Relaxed structures: P-3m1 NiTe2(0001) on Fm-3m CdO(100)

5 cells of NiTe2(0001) on 6 of CdO(100), with [1-100] along [011]; the film is strained by +3.7% and −0.2% in the plane and −2.3% along its normal. The learned potential PET-MAD placed the film on the substrate, for up to three pairs of terminations. DFT then relaxed up to 6 Å on each side of the interface, with the rest of the substrate held and the rest of the film rigid, and the same atoms of each slab alone.

The interface (60 Cd, 15 Ni, 60 O and 30 Te atoms), relaxed in r2SCAN+rVV10:
165
Lattice="-6.6548 0 0 -3.3274 -9.9822 0 0 0 50.4" pbc="T T F"
Cd -8.318 -8.32 6.724
Cd -4.99 -8.32 6.724
O -6.655 -6.656 6.717
O -3.328 -6.656 6.717
Cd -8.318 -4.993 6.724
Cd -4.99 -4.993 6.724
O -6.655 -3.329 6.717
O -3.328 -3.329 6.717
Cd -4.99 -1.665 6.724
Cd -1.663 -1.665 6.724
O -3.328 -0.001 6.717
O 0 -0.001 6.717
Cd -6.657 -6.657 9.048
Cd -3.33 -6.657 9.048
Cd -6.657 -3.33 9.048
Cd -3.33 -3.33 9.048
Cd -3.33 -0.002 9.048
Cd -0.003 -0.002 9.048
O -8.322 -8.32 9.06
O -4.995 -8.32 9.06
O -4.995 -4.993 9.06
O -1.668 -4.993 9.06
O -4.995 -1.665 9.06
O -1.668 -1.665 9.06
Cd -8.319 -8.319 11.389
Cd -4.991 -8.319 11.389
O -6.655 -6.655 11.389
O -3.327 -6.655 11.389
Cd -4.991 -4.991 11.389
Cd -1.664 -4.991 11.389
O -6.655 -3.327 11.389
O -3.327 -3.327 11.389
Cd -4.991 -1.664 11.389
Cd -1.664 -1.664 11.389
O -3.327 0 11.389
O 0 0 11.389
O -8.319 -8.319 13.741
O -4.991 -8.319 13.741
Cd -6.655 -6.655 13.741
Cd -3.327 -6.655 13.741
O -4.991 -4.991 13.741
O -1.664 -4.991 13.741
Cd -6.655 -3.327 13.741
Cd -3.327 -3.327 13.741
O -4.991 -1.664 13.741
O -1.664 -1.664 13.741
Cd -3.327 0 13.741
Cd 0 0 13.741
Cd -8.319 -8.319 16.094
Cd -4.991 -8.319 16.094
O -6.655 -6.655 16.094
O -3.327 -6.655 16.094
Cd -4.991 -4.991 16.094
Cd -1.664 -4.991 16.094
O -6.655 -3.327 16.094
O -3.327 -3.327 16.094
Cd -4.991 -1.664 16.094
Cd -1.664 -1.664 16.094
O -3.327 0 16.094
O 0 0 16.094
O -8.319 -8.319 18.447
O -4.991 -8.319 18.447
Cd -6.655 -6.655 18.447
Cd -3.327 -6.655 18.447
O -4.991 -4.991 18.447
O -1.664 -4.991 18.447
Cd -6.655 -3.327 18.447
Cd -3.327 -3.327 18.447
O -4.991 -1.664 18.447
O -1.664 -1.664 18.447
Cd -3.327 0 18.447
Cd 0 0 18.447
Cd -8.319 -8.319 20.8
Cd -4.991 -8.319 20.8
O -6.655 -6.655 20.8
O -3.327 -6.655 20.8
Cd -4.991 -4.991 20.8
Cd -1.664 -4.991 20.8
O -6.655 -3.327 20.8
O -3.327 -3.327 20.8
Cd -4.991 -1.664 20.8
Cd -1.664 -1.664 20.8
O -3.327 0 20.8
O 0 0 20.8
O -8.319 -8.319 23.153
O -4.991 -8.319 23.153
Cd -6.655 -6.655 23.153
Cd -3.327 -6.655 23.153
O -4.991 -4.991 23.153
O -1.664 -4.991 23.153
Cd -6.655 -3.327 23.153
Cd -3.327 -3.327 23.153
O -4.991 -1.664 23.153
O -1.664 -1.664 23.153
Cd -3.327 0 23.153
Cd 0 0 23.153
O -6.654 -9.981 25.491
Cd -8.326 -8.318 25.483
Cd -4.989 -8.318 25.485
O -6.655 -6.659 25.492
O -3.332 -6.651 25.486
Cd -4.993 -4.99 25.486
Cd -1.668 -4.992 25.486
O -6.658 -3.333 25.488
O -3.331 -3.322 25.492
Cd -4.998 -1.664 25.483
Cd -1.663 -1.666 25.485
O -0.004 -0.001 25.482
Cd -6.662 -9.978 27.798
O -8.334 -8.327 27.802
O -4.977 -8.314 27.814
Cd -6.663 -6.671 27.806
Cd -3.338 -6.64 27.816
O -4.992 -4.973 27.81
O -1.67 -5.012 27.809
Cd -6.668 -3.347 27.815
Cd -3.339 -3.307 27.811
O -1.656 -1.675 27.813
O -5.006 -1.649 27.803
Cd -0.011 -0.004 27.813
Te -3.056 -8.104 30.732
Te -6.39 -2.147 30.742
Te -6.412 -6.133 30.77
Te -3.075 -4.104 30.759
Te -3.093 -0.128 30.776
Ni -4.17 -6.123 32.031
Ni -7.498 -4.129 32.039
Ni -4.173 -2.133 32.048
Ni -0.84 -0.136 32.017
Ni -7.501 -8.121 32.05
Te -5.259 -8.125 33.291
Te -8.603 -6.141 33.322
Te -5.271 -4.126 33.313
Te -1.936 -2.145 33.3
Te -5.279 -0.141 33.324
Te -2.936 -8.09 35.934
Te -6.263 -6.093 35.934
Te -2.936 -4.097 35.934
Te -6.263 -2.101 35.934
Te -2.936 -0.104 35.934
Ni -7.36 -8.088 37.207
Ni -4.033 -6.092 37.207
Ni -7.36 -4.095 37.207
Ni -4.033 -2.099 37.207
Ni -0.705 -0.102 37.207
Te -5.129 -8.089 38.476
Te -8.456 -6.092 38.476
Te -5.129 -4.096 38.476
Te -1.801 -2.099 38.476
Te -5.129 -0.103 38.476
Te -2.84 -8.094 41.157
Te -6.167 -6.097 41.157
Te -2.84 -4.101 41.157
Te -6.167 -2.104 41.157
Te -2.84 -0.108 41.157
Ni -7.251 -8.094 42.405
Ni -3.924 -6.098 42.405
Ni -7.251 -4.101 42.405
Ni -3.924 -2.105 42.405
Ni -0.596 -0.108 42.405
Te -5.008 -8.092 43.692
Te -8.335 -6.096 43.692
Te -5.008 -4.099 43.692
Te -1.681 -2.103 43.692
Te -5.008 -0.107 43.692

The strained slab of P-3m1 NiTe2(0001) alone (15 Ni and 30 Te atoms), relaxed in r2SCAN+rVV10:
45
Lattice="-6.6548 0 0 -3.3274 -9.9822 0 0 0 26.88" pbc="T T F"
Te -3.098 -8.126 6.977
Te -6.425 -6.129 6.977
Te -3.098 -4.133 6.977
Te -6.425 -2.137 6.977
Te -3.098 -0.14 6.977
Ni -7.516 -8.13 8.264
Ni -4.189 -6.134 8.264
Ni -7.516 -4.137 8.264
Ni -4.189 -2.141 8.264
Ni -0.861 -0.144 8.265
Te -5.285 -8.137 9.527
Te -8.613 -6.141 9.527
Te -5.285 -4.144 9.527
Te -1.958 -2.148 9.527
Te -5.285 -0.151 9.527
Te -2.974 -8.115 12.17
Te -6.301 -6.119 12.17
Te -2.974 -4.122 12.17
Te -6.301 -2.126 12.17
Te -2.974 -0.129 12.17
Ni -7.399 -8.113 13.443
Ni -4.071 -6.117 13.443
Ni -7.399 -4.12 13.443
Ni -4.071 -2.124 13.443
Ni -0.744 -0.128 13.443
Te -5.167 -8.114 14.712
Te -8.494 -6.118 14.712
Te -5.167 -4.121 14.712
Te -1.84 -2.125 14.712
Te -5.167 -0.128 14.712
Te -2.878 -8.119 17.393
Te -6.205 -6.123 17.393
Te -2.878 -4.126 17.393
Te -6.205 -2.13 17.393
Te -2.878 -0.133 17.393
Ni -7.289 -8.119 18.641
Ni -3.962 -6.123 18.641
Ni -7.289 -4.126 18.641
Ni -3.962 -2.13 18.641
Ni -0.634 -0.134 18.641
Te -5.046 -8.118 19.928
Te -8.373 -6.121 19.928
Te -5.046 -4.125 19.928
Te -1.719 -2.128 19.928
Te -5.046 -0.132 19.928
